Relaxed structures from a DFT study of interstitial H near the interface of Al2O3 on GaN(0001)

They can include metastable forms and reference structures, such as a clean host or a free molecule. Learned potentials proposed many of the starting structures, and made any amorphous part.

A periodic cell (Al104Ga150H9N150O158, charge +1), relaxed in HSE06:
571
Lattice="11.037 11.47 0 -11.92 11.47 0 -0.3313 -0.3754 23.6772" pbc="T T T"
N -3.616 5.504 0.048
N 0.792 10.09 0.038
N -4.06 16.969 0.041
N 0.352 21.561 0.041
N 2.527 4.006 0.093
N -0.522 4.791 0.132
N -3.18 13.927 0.113
N 8.304 13.931 0.122
N 2.083 15.477 0.073
N -0.964 16.255 0.121
N 0.338 1.691 0.205
N 4.748 6.267 0.169
N -4.518 8.56 0.153
N 6.962 8.555 0.153
N -7.575 9.37 0.19
N 3.904 9.367 0.188
N -5.382 11.646 0.241
N 6.1 11.646 0.235
N -0.104 13.159 0.192
N 4.305 17.742 0.171
N 1.685 7.064 0.26
N -1.433 7.837 0.296
N -2.324 10.893 0.28
N 9.157 10.887 0.29
N 1.243 18.536 0.256
N -1.873 19.302 0.29
Ga -8.934 10.631 0.748
Ga 2.545 10.631 0.74
Ga -6.76 12.957 0.68
Ga 4.719 12.956 0.672
Ga -9.761 13.666 0.714
Ga 1.717 13.668 0.7
Ga -4.565 15.21 0.673
Ga 6.916 15.213 0.675
Ga 3.868 15.945 0.749
Ga -1 3.014 0.778
Ga 1.225 5.247 0.81
Ga -1.9 6.008 0.807
Ga -4.923 6.755 0.772
Ga 3.483 7.576 0.821
Ga 0.344 8.359 0.836
Ga -5.811 9.832 0.831
Ga 5.669 9.831 0.824
Ga -0.512 11.339 0.796
Ga -1.443 14.48 0.766
Ga -7.607 15.943 0.758
Ga 0.784 16.716 0.798
Ga -2.341 17.473 0.798
Ga -5.365 18.223 0.77
Ga 3.039 19.048 0.822
Ga -0.099 19.829 0.834
Ga -0.954 22.81 0.804
Ga -2.794 9.088 0.884
Ga 8.686 9.082 0.884
Ga -3.62 12.203 0.853
Ga 7.861 12.204 0.852
N 2.118 2.205 2.685
N -0.969 2.977 2.731
N 4.312 4.493 2.722
N -4.944 6.791 2.733
N 6.534 6.79 2.731
N -8.933 10.629 2.714
N 2.545 10.626 2.706
N -0.519 11.376 2.738
N -6.731 12.917 2.673
N 4.748 12.917 2.662
N 1.676 13.677 2.67
N -1.411 14.446 2.718
N -4.521 15.202 2.676
N 6.958 15.204 2.676
N 3.868 15.966 2.712
N 0.792 16.738 2.741
N -2.301 17.488 2.749
N -0.96 22.848 2.747
N 1.235 5.265 2.752
N -1.859 6.017 2.758
N 3.441 7.565 2.76
N 0.361 8.331 2.772
N -2.75 9.093 2.807
N 8.728 9.092 2.806
N -5.827 9.859 2.768
N 5.652 9.858 2.761
N -3.627 12.164 2.78
N 7.851 12.165 2.779
N 3 19.039 2.759
N -0.082 19.805 2.769
Ga 2.996 12.41 3.338
Ga -6.274 14.69 3.338
Ga 5.202 14.69 3.328
Ga 0.359 1.701 3.366
Ga 2.554 3.979 3.368
Ga -0.528 4.755 3.393
Ga -3.632 5.503 3.358
Ga 4.768 6.277 3.36
Ga 1.679 7.044 3.4
Ga -1.414 7.806 3.389
Ga -4.516 8.571 3.403
Ga 6.961 8.572 3.4
Ga -7.606 9.362 3.376
Ga 3.874 9.361 3.368
Ga 0.802 10.114 3.399
Ga -2.292 10.885 3.394
Ga 9.183 10.885 3.394
Ga -5.407 11.659 3.369
Ga 6.07 11.659 3.363
Ga -8.483 12.41 3.352
Ga -0.081 13.17 3.353
Ga -3.185 13.958 3.363
Ga 8.288 13.958 3.367
Ga 2.112 15.45 3.357
Ga -0.971 16.223 3.382
Ga -4.072 16.974 3.352
Ga 4.326 17.747 3.356
Ga 1.236 18.517 3.393
Ga -1.855 19.275 3.387
Ga 0.361 21.585 3.404
N 0.358 1.693 5.33
N 2.551 3.98 5.332
N -3.618 5.517 5.312
N 4.769 6.29 5.317
N -1.404 7.806 5.341
N -4.502 8.587 5.347
N 6.975 8.59 5.343
N -7.606 9.361 5.33
N 3.875 9.357 5.321
N 0.796 10.102 5.344
N -2.28 10.879 5.342
N 9.191 10.88 5.342
N -5.392 11.653 5.324
N 6.083 11.654 5.314
N -8.487 12.41 5.318
N 2.991 12.407 5.298
N -0.082 13.162 5.312
N -3.165 13.941 5.319
N 8.304 13.941 5.324
N -6.267 14.696 5.305
N 5.207 14.697 5.29
N 2.106 15.455 5.316
N -0.966 16.221 5.337
N -4.057 16.991 5.304
N 4.326 17.763 5.312
N 1.233 18.514 5.343
N -1.844 19.28 5.338
N 0.357 21.576 5.35
N -0.518 4.751 5.351
N 1.674 7.034 5.352
Ga -4.068 3.739 5.944
Ga 4.322 4.503 5.931
Ga -4.938 6.793 5.946
Ga 6.545 6.797 5.94
Ga 3.441 7.571 5.95
Ga -3.613 12.153 5.947
Ga 4.752 12.92 5.942
Ga -4.493 15.213 5.935
Ga 3.88 15.972 5.921
Ga -0.082 -0.091 5.982
Ga 2.113 2.204 5.986
Ga -0.968 2.967 5.969
Ga 1.243 5.253 6.008
Ga -1.856 6.023 5.965
Ga -8.037 7.569 5.952
Ga 0.357 8.318 5.987
Ga -2.72 9.089 5.967
Ga 8.755 9.09 5.966
Ga -5.834 9.866 5.952
Ga 5.643 9.872 5.951
Ga -8.924 10.634 5.985
Ga 2.555 10.631 5.968
Ga -0.514 11.385 5.984
Ga 7.854 12.151 5.954
Ga -6.723 12.918 5.954
Ga 1.673 13.673 5.967
Ga -1.395 14.434 5.97
Ga 0.794 16.732 5.983
Ga -2.295 17.496 5.959
Ga -0.085 19.792 5.987
N -0.964 2.957 7.931
N -4.062 3.741 7.893
N 4.323 4.517 7.884
N -1.85 6.014 7.918
N -4.923 6.809 7.892
N 6.562 6.817 7.885
N -8.039 7.58 7.905
N 3.437 7.579 7.901
N 0.366 8.304 7.944
N -2.696 9.085 7.918
N -5.833 9.873 7.904
N 5.643 9.883 7.899
N -8.932 10.643 7.944
N 2.546 10.632 7.918
N -11.99 11.362 7.939
N -0.495 11.373 7.941
N -3.6 12.141 7.901
N 7.861 12.139 7.91
N -6.73 12.922 7.914
N 4.742 12.923 7.89
N 1.668 13.674 7.929
N -1.38 14.424 7.933
N -4.472 15.219 7.884
N 3.878 15.986 7.866
N -2.293 17.496 7.912
N -0.078 19.789 7.945
N -3.142 20.558 7.917
N 2.097 2.201 7.966
N 1.251 5.238 7.998
N 0.789 16.735 7.957
Ga -2.746 2.455 8.528
Ga -3.619 5.523 8.548
Ga -6.698 6.3 8.484
Ga 4.79 6.319 8.469
Ga -4.481 8.607 8.503
Ga 6.99 8.622 8.503
Ga -7.603 9.367 8.543
Ga 3.876 9.371 8.533
Ga -5.372 11.658 8.515
Ga 6.078 11.675 8.545
Ga -3.158 13.926 8.522
Ga -6.249 14.723 8.462
Ga 5.197 14.707 8.495
Ga 2.138 15.451 8.538
Ga -4.054 17.007 8.547
Ga 0.327 1.662 8.572
Ga 2.605 3.955 8.602
Ga -0.554 4.743 8.583
Ga 1.695 7.049 8.583
Ga -1.394 7.782 8.579
Ga -10.676 10.086 8.618
Ga 0.809 10.079 8.606
Ga -2.259 10.873 8.559
Ga 9.196 10.874 8.568
Ga -8.495 12.415 8.608
Ga 2.991 12.405 8.577
Ga -0.074 13.139 8.62
Ga -0.998 16.221 8.571
Ga 1.249 18.528 8.574
Ga -1.838 19.262 8.581
N -6.68 6.321 10.409
N 4.833 6.386 10.392
N -4.462 8.653 10.436
N 7.006 8.688 10.436
N 5.188 14.731 10.422
N -6.226 14.758 10.385
N -2.755 2.462 10.465
N -3.639 5.526 10.512
N -1.384 7.743 10.536
N -7.611 9.385 10.49
N 3.867 9.392 10.473
N -2.222 10.871 10.507
N 9.212 10.875 10.518
N -5.344 11.677 10.477
N 6.054 11.726 10.493
N 2.966 12.404 10.533
N -3.149 13.926 10.463
N 2.164 15.451 10.501
N -1.029 16.22 10.548
N -4.08 17.019 10.516
N -1.828 19.232 10.539
N 0.178 1.572 10.576
N 2.717 3.984 10.603
N -0.565 4.734 10.562
N 1.724 7.012 10.57
N -10.653 10.03 10.594
N 0.827 10.01 10.572
N -8.449 12.411 10.575
N -0.078 13.105 10.62
N 1.274 18.504 10.563
H 1.107 1.864 10.836
Ga -4.097 3.723 11.045
Ga 1.268 5.193 11.033
Ga -5.817 9.892 11.047
Ga -6.606 12.975 11.018
Ga -4.476 15.203 11.036
Ga -7.417 16.124 11.046
Ga 0.794 16.691 11.005
Ga -4.943 6.858 11.054
Ga 6.558 6.909 11.064
Ga -7.969 7.585 11.085
Ga 3.507 7.611 11.079
Ga -2.678 9.1 11.08
Ga 5.642 9.935 11.057
Ga -1.418 14.404 11.131
Ga 3.938 16.029 11.066
Ga -3.138 20.575 11.088
Ga -1.056 2.959 11.153
Ga 0.362 8.231 11.248
Ga -8.919 10.63 11.228
Ga 2.553 10.625 11.206
Ga -3.562 12.133 11.151
Ga 7.84 12.145 11.16
Ga 4.715 12.996 11.157
Ga 1.695 13.691 11.204
Ga -1.924 6.018 11.272
Ga -0.48 11.267 11.282
Ga -2.361 17.501 11.273
Ga -0.081 19.705 11.26
Ga -0.979 22.684 11.311
Ga -8.972 13.877 11.726
H -3.555 12.106 12.691
H 7.906 12.121 12.699
O -7.279 13.632 12.704
O -4.861 7.365 12.819
O 6.606 7.417 12.83
O 0.643 16.51 12.836
O 1.092 5.034 12.858
O -7.575 7.499 12.888
O 3.892 7.546 12.88
O -2.388 8.965 12.912
O -6.11 9.953 12.867
O 5.343 10.018 12.874
O 4.376 13.391 12.933
O -4.647 14.798 12.851
O 6.863 14.855 12.87
O 4.303 16.231 12.918
O -7.142 16.316 12.93
O -2.823 20.443 12.918
O 1.396 13.943 13.044
O -1.111 3.018 13.081
O -2.426 6.127 13.134
O -0.238 10.718 13.081
O -8.894 10.884 13.132
O 2.56 10.857 13.092
O -1.538 14.479 13.069
O -2.883 17.614 13.13
O -0.674 22.197 13.11
O 1.841 2.482 13.195
O 0.234 7.87 13.162
O -0.202 19.336 13.175
Al -3.307 7.667 13.653
Al -6.373 14.84 13.734
Al 5.15 14.768 13.744
Al -3.76 19.161 13.671
Al 0.433 3.647 13.828
Al -6.137 8.326 13.801
Al 5.315 8.41 13.805
Al 0.055 15.067 13.786
Al -2.791 2.906 13.9
Al 4.016 6.13 13.922
Al 0.826 6.399 13.945
Al -7.282 10.781 13.926
Al 4.169 10.906 13.933
Al -3.214 14.375 13.857
Al 3.582 17.528 13.919
Al 0.386 17.849 13.948
Al -0.899 9.226 14.059
Al -1.341 20.685 14.078
Al -10.365 11.186 14.348
Al 1.127 11.165 14.301
Al 2.374 13.884 14.545
O -3.316 12.811 14.73
O -0.311 5.247 14.814
O 2.418 6.228 14.764
O -4.495 8.593 14.837
O 8.188 12.8 14.751
Al -9.233 13.943 14.79
O -0.748 16.698 14.823
O 1.984 17.67 14.759
Al -2.154 5.737 14.929
O 6.972 8.639 14.854
O -6.492 12.027 14.887
Al -2.594 17.21 14.914
O -6.376 6.837 15.048
O -7.172 9.384 14.991
O 4.253 9.433 14.97
O 5.067 11.951 15.023
O 3.674 15.049 15.01
O -7.864 15.081 15.011
O 5.087 6.891 15.056
O -1.835 7.625 15.101
O -0.051 12.278 15.145
O -2.281 19.098 15.102
O 0.359 0.832 15.182
O -2.496 4.01 15.198
O 0.7 9.66 15.234
O 9.437 10.246 15.217
O -2.045 10.262 15.201
O 2.571 12.234 15.233
O 6.218 14.449 15.219
O -5.339 14.475 15.206
O -2.99 15.493 15.152
Al -1.801 11.992 15.337
O -8.993 12.266 15.33
O 0.263 21.135 15.252
Al 9.655 11.971 15.387
O 0.894 14.63 15.357
O 1.205 3.228 15.47
Al -4.961 12.646 15.531
Al 6.562 12.644 15.599
O -3.948 5.93 15.666
O -4.406 17.424 15.655
Al -3.516 9.629 15.918
Al 7.96 9.646 15.952
Al -4.968 7.31 16.126
Al 6.5 7.339 16.126
Al -4.022 4.215 16.305
Al -4.477 15.702 16.277
Al 2.4 6.487 16.524
O -4.301 11.07 16.477
Al -7.478 12.313 16.481
Al 4.035 12.315 16.51
Al 1.967 17.96 16.51
Al -0.176 4.998 16.621
O 7.256 11.105 16.563
Al 0.159 13.447 16.627
Al -0.609 16.534 16.628
Al 0.523 1.944 16.705
Al -7.407 9.138 16.678
Al 4.05 9.155 16.656
Al 3.892 15.427 16.74
Al -7.562 15.45 16.745
O -8.905 8.22 16.833
O 2.549 8.223 16.837
O -1.624 12.933 16.803
O -1.216 1.382 16.895
O 0.746 6.4 16.931
Al 0.971 9.155 16.894
O -2.202 17.289 16.947
O 0.291 17.971 16.879
Al 0.525 20.577 16.899
O -1.75 5.813 16.958
Al -1.855 7.599 17.023
Al -2.308 19.075 17.027
O -3.505 8.275 17.071
O 7.963 8.275 17.083
O -5.819 12.879 17.143
O 5.692 12.907 17.209
O 5.311 8.058 17.35
O 3.359 13.839 17.311
O -8.137 13.859 17.276
O 3.245 5.228 17.419
O -6.152 8.033 17.351
O -0.705 8.892 17.434
O -7.517 10.751 17.433
O -5.994 15.995 17.384
O 5.47 15.987 17.376
O 2.778 16.688 17.415
O -1.162 20.371 17.441
O 3.955 10.75 17.456
O -0.459 15.027 17.502
O -0.137 3.51 17.564
O -2.996 3.82 17.792
O -3.431 15.29 17.755
Al -4.807 11.81 18.016
Al -2.392 13.92 18.008
Al -1.929 2.469 18.068
Al 6.696 11.845 18.086
O -10.453 12.864 18.141
O 1.01 12.858 18.111
O -9.935 9.858 18.481
O 1.543 9.873 18.483
Al -2.422 5.361 18.704
O -3.454 12.624 18.699
Al -2.865 16.818 18.693
O 8.024 12.667 18.797
O -1.783 7.217 18.992
Al -8.637 13.806 18.98
Al 2.892 13.811 19.016
O -2.23 18.679 18.99
Al -6.415 7.677 19.073
Al 5.057 7.687 19.068
Al -1.218 9.303 19.116
Al -1.659 20.776 19.124
O -5.592 10.792 19.221
O 5.888 10.795 19.247
Al -10.405 11.448 19.225
Al 1.065 11.465 19.211
Al -6.036 16.12 19.219
Al 5.451 16.116 19.205
O 2.105 3.688 19.336
O -2.815 10.114 19.348
Al -7.41 10.655 19.348
O -0.655 11.021 19.317
O -1.087 22.486 19.333
Al 0.281 3.464 19.427
Al 2.917 5.325 19.382
O -6.839 6.011 19.424
O 4.639 6.02 19.431
O -7.746 8.814 19.403
O 3.727 8.816 19.42
O 8.668 10.119 19.363
Al 4.068 10.655 19.353
Al -0.145 14.919 19.371
O 1.69 15.144 19.358
O -1.218 16.423 19.441
Al 2.476 16.793 19.378
O -0.791 4.959 19.486
O 1.668 6.65 19.471
O -1.403 13.667 19.485
O 1.221 18.115 19.452
O -0.938 2.186 19.553
O -8.539 12.08 19.583
O 2.934 12.082 19.596
O -3.949 5.215 19.715
Al 1.926 8.455 19.655
Al -2.094 11.965 19.662
Al 9.397 11.964 19.698
O 4.38 14.75 19.689
O -7.132 14.753 19.668
O -4.385 16.669 19.709
Al 1.486 19.916 19.654
Al -0.203 6.667 19.819
Al -0.65 18.129 19.811
O -4.996 8.108 19.945
O 6.481 8.105 19.944
Al -4.385 9.701 19.87
Al 7.095 9.697 19.876
O 0.101 8.505 20.079
O -0.341 19.965 20.081
O -10.342 11.19 21.143
O 1.124 11.2 21.139
O 0.535 3.631 21.33
O 3.043 5.128 21.306
O -7.517 10.624 21.312
O 3.96 10.625 21.317
O -5.197 13.576 21.345
O 0.084 15.081 21.302
O 2.597 16.61 21.303
O -2.629 12.1 21.396
O 8.864 12.092 21.431
O 6.291 13.573 21.366
O -9.448 8.654 21.469
O 2.026 8.662 21.472
O -8.526 13.756 21.547
O 2.96 13.759 21.541
O -6.12 16.247 21.525
O 5.36 16.254 21.544
O -2.52 3.865 21.599
O -0.699 6.331 21.566
O -4.251 9.768 21.637
O 7.233 9.757 21.643
Al -6.69 14.419 21.563
Al 4.803 14.423 21.579
O -2.963 15.326 21.588
O -1.15 17.78 21.551
Al -3.88 5.137 21.662
O -3.464 6.929 21.732
O -6.66 7.649 21.743
O 4.819 7.646 21.748
O -1.461 9.269 21.742
Al -8.763 11.928 21.685
Al 2.712 11.929 21.676
Al -4.319 16.6 21.654
O -3.907 18.391 21.727
O -1.898 20.729 21.746
Al 0.466 9.601 21.767
Al 0.027 21.064 21.771
Al 2.232 3.645 21.885
Al -0.877 4.532 21.924
Al -4.854 8.076 21.892
Al 6.623 8.069 21.892
Al -3.585 13.608 21.904
Al 7.906 13.608 21.912
Al 1.785 15.114 21.858
Al -1.316 15.983 21.913
Al 4.472 5.899 21.983
Al -7.825 9.009 22.013
Al 3.652 9.009 22.009
Al 4.029 17.371 21.986
Al -1.855 7.533 22.149
Al -2.724 10.482 22.138
Al -2.297 18.991 22.142
Al 8.758 10.47 22.15
H -0.015 1.296 22.863
H 1.347 6.715 22.92
H -5.677 11.239 22.899
H 5.807 11.241 22.893
H -0.454 12.763 22.851
H 0.91 18.189 22.916
N -8.827 11.986 23.658
N 2.651 11.986 23.65
N -6.664 14.339 23.656
N 4.817 14.341 23.658
